Relaxed point defects in Ir3Ga2Ge5 (I4/mmm)

Each is one defect in a periodic cell, named by the atoms that it adds and removes. Nearby atoms may have rearranged, and its site needn't be the most stable one. Unless it was free, the lattice is the bulk crystal's, which may come from another functional.

One interstitial H atom (Ga4Ge10HIr6), relaxed in r2SCAN with the lattice free:
21
Lattice="4.41 -4.41 4.2715 4.41 4.41 4.2715 -4.41 4.41 4.2715" pbc="T T T"
Ga 2.175 0 4.248
Ga -0.006 2.181 4.248
Ir 4.404 -1.41 4.282
Ir 4.404 1.41 4.282
Ir -1.416 4.41 4.282
Ir 1.404 4.41 4.282
H 4.404 4.41 5.441
Ge 2.844 2.851 5.689
Ge 4.404 0 6.421
Ge -0.006 4.41 6.421
Ir 4.404 4.41 7.024
Ge 1.418 1.425 7.155
Ga 4.404 2.229 8.519
Ga 2.223 4.41 8.519
Ir 4.404 4.41 9.891
Ge 1.554 1.56 9.961
Ge 7.254 1.56 9.961
Ge 1.554 7.261 9.961
Ge 2.979 2.986 11.427
Ge 5.828 2.986 11.427
Ge 2.979 5.835 11.427
